Relaxed structures: Fe(110) on SrMoO4(001) (scheelite structure)

The metal film is strained to fit the substrate, and the learned potential PET-MAD placed it. DFT then relaxed the substrate's upper half and the film's two nearest planes, with the rest of the film rigid.

The interface (60 Fe, 12 Mo, 48 O and 12 Sr atoms), relaxed in r2SCAN+rVV10:
132
Lattice="5.3847 5.3847 0 -10.7693 5.3847 0 0 0 29.2668" pbc="T T F"
O -0.823 1.513 5.5
O -4.56 3.875 5.501
O 0.825 3.875 5.501
O -6.207 6.898 5.5
O -0.823 6.898 5.5
O -4.56 9.26 5.501
Mo -5.383 2.693 6.497
Mo 0.002 2.693 6.497
Sr -8.075 5.385 6.461
Sr -2.691 5.385 6.461
Sr 2.694 5.385 6.461
Mo -5.383 8.078 6.497
O 1.297 1.846 7.415
O -6.678 3.539 7.417
O -1.293 3.539 7.417
O -4.088 7.231 7.415
O 1.297 7.231 7.415
O -6.678 8.924 7.417
O -1.266 0.786 8.418
O -4.116 4.599 8.419
O 1.269 4.599 8.419
O -6.651 6.171 8.418
O -1.266 6.171 8.418
O -4.116 9.984 8.419
Mo 0.001 -0.001 9.388
Sr -2.692 2.692 9.389
Sr 2.693 2.692 9.389
Mo -5.384 5.384 9.388
Mo 0.001 5.384 9.388
Sr -2.692 8.077 9.389
O 0.756 1.272 10.367
O -6.14 4.112 10.367
O -0.755 4.112 10.367
O -4.629 6.657 10.367
O 0.756 6.657 10.367
O -6.14 9.497 10.367
O -1.93 1.314 11.39
O -3.483 4.104 11.37
O 1.938 4.071 11.384
O -7.285 6.671 11.374
O -1.92 6.69 11.357
O -3.465 9.489 11.369
Mo -8.066 5.386 12.31
Mo -2.706 5.404 12.294
Mo 2.682 5.39 12.31
Sr 0.002 2.706 12.412
Sr -5.381 8.112 12.411
Sr -0.003 8.065 12.415
O -6.814 4.62 13.302
O -1.429 4.67 13.266
O 3.949 4.691 13.329
O 1.389 6.105 13.276
O -9.33 6.157 13.279
O -3.95 6.176 13.289
O -3.948 3.441 14.527
O -6.685 7.379 14.522
O 1.428 3.353 14.629
O -1.396 7.342 14.634
O -3.983 8.904 14.552
O -1.269 2.176 14.654
Sr 0.011 0.106 15.224
Sr -0.044 5.283 15.222
Sr -5.356 5.356 15.188
Mo -2.716 8.136 15.538
Mo -2.735 2.662 15.581
Mo -7.973 8.059 15.55
O 1.938 6.44 16.061
O -8.751 6.523 16.331
O -3.745 6.764 16.334
O -7.195 4.178 16.37
O 3.565 4.167 16.362
O -1.843 4.09 16.613
Fe -7.429 6.086 17.937
Fe 1.816 6.71 17.949
Fe 1.127 1.68 18.02
Fe -2.76 6.41 18.01
Fe -4.936 7.399 17.978
Fe -0.976 2.781 18.064
Fe -3.18 3.821 18.075
Fe 4.046 5.695 18.116
Fe -0.319 7.747 18.131
Fe -7.042 8.575 18.057
Fe -2.427 8.911 18.06
Fe 1.492 4.198 18.159
Fe -0.648 5.273 18.198
Fe -5.315 4.89 18.273
Fe -4.594 9.924 18.28
Fe -6.221 6.732 20.044
Fe -0.11 0.995 20.089
Fe -2.276 2.054 20.061
Fe 2.405 2.428 20.063
Fe -4.423 3.129 20.083
Fe 0.24 3.481 20.095
Fe -6.592 4.202 20.104
Fe -1.924 4.559 20.1
Fe 2.759 4.943 20.081
Fe -8.702 5.327 20.086
Fe -4.046 5.671 20.093
Fe 0.615 6.013 20.097
Fe -1.559 7.073 20.093
Fe -3.703 8.169 20.068
Fe -5.871 9.226 20.113
Fe 1.141 1.705 22.097
Fe -1.013 2.782 22.097
Fe -3.167 3.859 22.097
Fe 1.5 4.218 22.097
Fe -5.321 4.936 22.097
Fe -0.654 5.295 22.097
Fe 4.012 5.654 22.097
Fe -7.475 6.013 22.097
Fe -2.808 6.372 22.097
Fe 1.859 6.731 22.097
Fe -4.962 7.449 22.097
Fe -0.295 7.808 22.097
Fe -7.116 8.526 22.097
Fe -2.449 8.885 22.097
Fe -4.603 9.961 22.097
Fe -0.116 0.987 24.115
Fe -2.27 2.064 24.115
Fe 2.397 2.423 24.115
Fe -4.424 3.141 24.115
Fe 0.243 3.5 24.115
Fe -6.577 4.218 24.115
Fe -1.911 4.577 24.115
Fe 2.756 4.936 24.115
Fe -8.731 5.295 24.115
Fe -4.065 5.654 24.115
Fe 0.602 6.013 24.115
Fe -6.219 6.731 24.115
Fe -1.552 7.09 24.115
Fe -3.706 8.167 24.115
Fe -5.859 9.244 24.115

The substrate's slab alone (12 Mo, 48 O and 12 Sr atoms), relaxed in r2SCAN+rVV10:
72
Lattice="5.3847 5.3847 0 -10.7693 5.3847 0 0 0 29.2668" pbc="T T F"
O -0.823 1.513 5.5
O -4.56 3.875 5.501
O 0.825 3.875 5.501
O -6.207 6.898 5.5
O -0.823 6.898 5.5
O -4.56 9.26 5.501
Mo -5.383 2.693 6.497
Mo 0.002 2.693 6.497
Sr -8.075 5.385 6.461
Sr -2.691 5.385 6.461
Sr 2.694 5.385 6.461
Mo -5.383 8.078 6.497
O 1.297 1.846 7.415
O -6.678 3.539 7.417
O -1.293 3.539 7.417
O -4.088 7.231 7.415
O 1.297 7.231 7.415
O -6.678 8.924 7.417
O -1.266 0.786 8.418
O -4.116 4.599 8.419
O 1.269 4.599 8.419
O -6.651 6.171 8.418
O -1.266 6.171 8.418
O -4.116 9.984 8.419
Mo 0.001 -0.001 9.388
Sr -2.692 2.692 9.389
Sr 2.693 2.692 9.389
Mo -5.384 5.384 9.388
Mo 0.001 5.384 9.388
Sr -2.692 8.077 9.389
O 0.756 1.272 10.367
O -6.14 4.112 10.367
O -0.755 4.112 10.367
O -4.629 6.657 10.367
O 0.756 6.657 10.367
O -6.14 9.497 10.367
O -1.932 1.25 11.398
O -3.453 4.134 11.397
O 1.932 4.134 11.397
O -7.317 6.635 11.398
O -1.932 6.635 11.398
O -3.453 9.519 11.397
Sr -5.384 2.692 12.368
Sr 0 2.692 12.368
Mo -8.076 5.384 12.393
Mo -2.692 5.384 12.393
Mo 2.693 5.384 12.393
Sr -5.384 8.077 12.368
O -6.808 4.584 13.352
O -1.423 4.584 13.352
O 3.962 4.584 13.352
O -9.345 6.184 13.353
O -3.96 6.184 13.353
O 1.425 6.184 13.353
O -1.401 1.836 14.338
O -3.981 3.548 14.336
O 1.403 3.548 14.336
O -6.785 7.221 14.338
O -1.401 7.221 14.338
O -3.981 8.933 14.336
Sr 0.001 0 15.301
Mo -2.692 2.693 15.255
Mo 2.693 2.693 15.255
Sr -5.384 5.384 15.301
Sr 0.001 5.384 15.301
Mo -2.692 8.078 15.255
O -7.248 3.867 16.255
O -1.864 3.867 16.255
O 3.521 3.867 16.255
O -8.906 6.905 16.255
O -3.521 6.905 16.255
O 1.863 6.905 16.255

The strained film alone (60 Fe atoms), relaxed in r2SCAN+rVV10:
60
Lattice="5.3847 5.3847 0 -10.7693 5.3847 0 0 0 29.2668" pbc="T T F"
Fe -1.081 1.641 18.457
Fe -3.235 2.718 18.457
Fe 1.432 3.077 18.457
Fe -5.389 3.795 18.457
Fe -0.722 4.154 18.457
Fe 3.945 4.513 18.457
Fe -7.543 4.872 18.457
Fe -2.876 5.231 18.457
Fe 1.791 5.59 18.457
Fe -9.696 5.949 18.457
Fe -5.03 6.307 18.457
Fe -0.363 6.666 18.457
Fe -7.184 7.384 18.457
Fe -2.517 7.743 18.457
Fe -4.671 8.82 18.457
Fe 0.175 2.358 20.434
Fe -1.979 3.435 20.434
Fe 2.688 3.794 20.434
Fe -4.133 4.512 20.434
Fe 0.534 4.871 20.434
Fe 5.201 5.23 20.434
Fe -6.287 5.589 20.434
Fe -1.62 5.948 20.434
Fe 3.047 6.307 20.434
Fe -8.441 6.666 20.434
Fe -3.774 7.025 20.434
Fe 0.893 7.384 20.434
Fe -5.928 8.102 20.434
Fe -1.261 8.461 20.434
Fe -3.415 9.537 20.434
Fe -1.091 1.652 22.449
Fe -3.245 2.729 22.449
Fe 1.422 3.088 22.449
Fe -5.399 3.806 22.449
Fe -0.732 4.165 22.449
Fe 3.935 4.524 22.449
Fe -7.553 4.883 22.449
Fe -2.886 5.241 22.449
Fe 1.781 5.6 22.449
Fe -9.706 5.959 22.449
Fe -5.04 6.318 22.449
Fe -0.373 6.677 22.449
Fe -7.194 7.395 22.449
Fe -2.527 7.754 22.449
Fe -4.681 8.831 22.449
Fe 0.165 2.37 24.468
Fe -1.988 3.447 24.468
Fe 2.678 3.806 24.468
Fe -4.142 4.524 24.468
Fe 0.524 4.883 24.468
Fe 5.191 5.242 24.468
Fe -6.296 5.6 24.468
Fe -1.63 5.96 24.468
Fe 3.037 6.318 24.468
Fe -8.45 6.677 24.468
Fe -3.783 7.036 24.468
Fe 0.883 7.395 24.468
Fe -5.937 8.113 24.468
Fe -1.27 8.472 24.468
Fe -3.424 9.549 24.468
